Relaxed point defects in BaSnS3 (Pnma)

Each is one defect in a periodic cell, named by the atoms that it adds and removes. Nearby atoms may have rearranged, and its site needn't be the most stable one. Unless it was free, the lattice is the bulk crystal's, which may come from another functional.

Sn in place of one S atom (Ba16S47Sn17, charge -1, atomic moments summing to 0.6 μB), relaxed in r2SCAN+rVV10:
80
Lattice="8.5333 -7.8661 0 8.5333 7.8661 0 0 0 14.5577" pbc="T T T"
S 5.636 0.988 0
S 14.271 0.976 0.069
Sn 9.85 -2.921 0.841
Sn 9.991 0.958 0.855
Sn 10.001 4.817 0.874
Sn 1.11 0.674 1.154
S 8.281 -0.904 1.512
S 8.314 2.88 1.496
S 8.219 -4.644 1.713
S 8.214 6.529 1.717
Ba 4.904 -1.002 2.505
Ba 13.479 -0.996 2.507
Ba 4.893 2.921 2.474
Ba 13.526 2.944 2.516
S 11.061 -2.956 2.995
S 2.47 0.955 3.124
S 11.043 0.973 3.074
S 11.064 4.859 3.096
S 6.714 0.978 4.215
S 15.297 0.96 4.23
S 6.705 4.869 4.241
S 6.713 -2.933 4.262
Ba 9.201 -4.892 4.731
Ba 9.209 -0.997 4.717
Ba 9.198 2.926 4.734
Ba 9.207 6.83 4.792
S 4.009 -0.979 5.812
S 12.557 -0.993 5.793
S 4.012 2.94 5.792
S 12.56 2.94 5.806
Sn 5.694 0.977 6.437
Sn 14.225 0.98 6.43
Sn 5.678 4.894 6.445
Sn 5.68 -2.932 6.457
S 9.903 -2.939 7.237
S 1.369 0.981 7.243
S 9.92 0.983 7.22
S 9.918 4.892 7.25
S 7.147 -4.916 7.304
S 7.153 -0.97 7.318
S 15.673 -1.003 7.312
S 7.144 2.937 7.315
Sn 11.361 -4.916 8.091
Sn 2.829 -0.983 8.118
Sn 11.373 -0.981 8.093
Sn 11.388 2.937 8.109
S 13.034 -2.957 8.741
S 4.504 -2.938 8.749
S 4.504 0.988 8.735
S 13.047 0.969 8.739
Ba 7.822 -6.873 9.753
Ba 7.866 -2.959 9.815
Ba 7.898 0.984 9.792
Ba 7.899 4.921 9.813
S 10.333 -4.948 10.341
S 10.338 -0.969 10.302
S 1.792 -0.949 10.343
S 10.351 2.932 10.321
S 14.607 -0.977 11.445
S 5.991 -4.89 11.456
S 6.095 -1.002 11.467
S 6.105 2.974 11.468
Ba 3.829 0.955 11.912
Ba 3.574 -2.954 12.037
Ba 12.149 -2.907 11.982
Ba 12.189 0.975 12.056
S 8.786 -2.676 13.02
S 8.788 1.02 13.049
Sn 9.275 -6.301 13.105
S 8.816 4.765 13.075
Sn 7.047 -4.758 13.736
Sn 15.636 -1.112 13.713
Sn 7.154 -0.911 13.691
Sn 7.151 2.921 13.698
S 11.183 -4.896 14.204
S 5.619 -2.871 14.548
S 2.801 -1.079 14.54
S 11.468 2.892 14.546
S 11.427 -0.984 14.551
S 5.615 4.835 14.55

Sn in place of one Ba atom (Ba15S48Sn17, charge +2), loosely relaxed in r2SCAN+rVV10:
80
Lattice="8.5333 -7.8661 0 8.5333 7.8661 0 0 0 14.5577" pbc="T T T"
S 5.651 -2.924 0.06
S 14.112 0.984 0.087
S 5.647 4.891 0.06
S 5.897 0.981 0.331
Sn 1.421 0.978 0.738
Sn 10.06 0.987 0.833
Sn 9.891 -2.788 0.882
Sn 9.895 4.763 0.873
S 8.376 -4.867 1.381
S 8.374 6.83 1.386
S 8.306 -0.949 1.525
S 8.309 2.921 1.524
Ba 4.907 -1.001 2.63
Ba 13.482 -0.992 2.578
Ba 4.908 2.966 2.629
Ba 13.483 2.958 2.578
S 11.02 -2.987 3.001
S 2.442 0.984 2.953
S 11.017 4.954 2.998
S 11.023 0.984 3.061
S 6.76 -2.95 4.231
S 15.29 0.984 4.205
S 6.759 4.915 4.232
S 6.736 0.984 4.253
Ba 9.197 -4.928 4.766
Ba 9.198 -0.986 4.8
Ba 9.197 2.953 4.799
Ba 9.197 6.894 4.766
S 4.002 -1 5.82
S 12.549 -0.98 5.801
S 12.549 2.95 5.8
S 4.001 2.969 5.819
Sn 5.683 -2.95 6.444
Sn 14.227 0.984 6.429
Sn 5.681 4.917 6.444
Sn 5.654 0.984 6.464
S 9.915 -2.946 7.24
S 1.376 0.985 7.22
S 9.904 0.986 7.246
S 9.915 4.918 7.241
S 7.135 -4.918 7.31
S 7.131 -0.991 7.327
S 15.668 -0.982 7.309
S 7.132 2.958 7.327
Sn 11.356 -0.985 8.12
Sn 11.357 2.956 8.119
Sn 11.343 -4.935 8.156
Sn 2.81 -0.96 8.157
S 4.511 0.984 8.747
S 13.024 0.984 8.742
S 4.495 -2.952 8.759
S 13.028 -2.946 8.76
Ba 7.856 -6.883 9.801
Ba 7.877 -2.951 9.762
Ba 7.834 0.984 9.755
Ba 7.877 4.926 9.761
S 10.288 -4.973 10.341
S 10.269 -0.964 10.329
S 1.759 -0.922 10.345
S 10.268 2.935 10.328
S 6.024 -4.843 11.509
S 14.552 -1.057 11.509
S 5.81 -0.746 11.719
S 5.814 2.712 11.722
Ba 12.035 -3.011 11.947
Ba 3.501 -2.888 11.948
Ba 12.139 0.986 11.954
Sn 4.367 0.98 13.007
S 8.674 -6.889 13.068
S 8.791 -2.937 13.068
S 8.776 0.982 13.122
S 8.786 4.902 13.066
Sn 7.035 -4.958 13.713
Sn 15.565 -0.945 13.714
Sn 7.197 -1.081 13.784
Sn 7.196 3.046 13.788
S 2.972 2.711 14.238
S 2.976 -0.763 14.259
S 11.452 -1.004 14.503
S 11.453 2.971 14.499
